Relaxed crystal structures

Ba2TmRuO6 (Fm-3m), relaxed in r2SCAN:
{"group": "Fm-3m", "cell": {"a": 8.289}, "sites": [["Ba", "8c", 0.25, 0.25, 0.25], ["Tm", "4a", 0, 0, 0], ["Ru", "4b", 0.5, 0.5, 0.5], ["O", "24e", 0.2637, 0, 0]]}

Ba2TmOsO6 (Fm-3m), relaxed in r2SCAN:
{"group": "Fm-3m", "cell": {"a": 8.307}, "sites": [["Ba", "8c", 0.25, 0.25, 0.25], ["Tm", "4a", 0, 0, 0], ["Os", "4b", 0.5, 0.5, 0.5], ["O", "24e", 0.2632, 0, 0]]}

Ba2NiWO6 (Fm-3m), relaxed in r2SCAN:
{"group": "Fm-3m", "cell": {"a": 8.071}, "sites": [["Ba", "8c", 0.25, 0.25, 0.25], ["Ni", "4a", 0, 0, 0], ["W", "4b", 0.5, 0.5, 0.5], ["O", "24e", 0.2609, 0, 0]]}

Ba2AlOsO6 (Fm-3m), relaxed in r2SCAN:
{"group": "Fm-3m", "cell": {"a": 7.914}, "sites": [["Ba", "8c", 0.25, 0.25, 0.25], ["Al", "4a", 0, 0, 0], ["Os", "4b", 0.5, 0.5, 0.5], ["O", "24e", 0.2482, 0, 0]]}

Ba2PdWO6 (Fm-3m), relaxed in r2SCAN:
{"group": "Fm-3m", "cell": {"a": 8.265}, "sites": [["Ba", "8c", 0.25, 0.25, 0.25], ["Pd", "4a", 0, 0, 0], ["W", "4b", 0.5, 0.5, 0.5], ["O", "24e", 0.2678, 0, 0]]}

Ba2NbMoO6 (Fm-3m), relaxed in HSE06:
{"group": "Fm-3m", "cell": {"a": 8.174}, "sites": [["Ba", "8c", 0.25, 0.25, 0.25], ["Nb", "4a", 0, 0, 0], ["Mo", "4b", 0.5, 0.5, 0.5], ["O", "24e", 0.2433, 0, 0]]}
